Relaxed structures: P3121 Se(10-10) on P42/mnm GeO2(101)

1 cell of Se(10-10) on 1 of GeO2(101), with [1-210] along [010]; the film is strained by +4.5% and +2.0% in the plane and −3.7% along its normal. The learned potential PET-MAD placed the film on the substrate, for up to three pairs of terminations. DFT then relaxed up to 6 Å on each side of the interface, with the rest of the substrate held and the rest of the film rigid, and the same atoms of each slab alone.

The strained slab of P3121 Se(10-10) alone (Se18), relaxed in r2SCAN+rVV10:
18
Lattice="4.3996 0 0 0 5.2558 0 0 0 33.6" pbc="T T F"
Se 1.376 5.078 7.013
Se 4.396 3.316 7.801
Se 1.442 1.568 8.649
Se 3.647 5.103 10.589
Se 2.202 3.358 11.4
Se 3.646 1.619 12.225
Se 1.45 5.117 14.184
Se 0 3.37 15.008
Se 1.446 1.619 15.822
Se 3.65 5.117 17.781
Se 2.2 3.37 18.605
Se 3.646 1.619 19.419
Se 1.45 5.117 21.378
Se 0 3.37 22.202
Se 1.418 1.618 23.006
Se 3.619 5.125 25.064
Se 2.193 3.402 25.953
Se 3.552 1.622 26.701
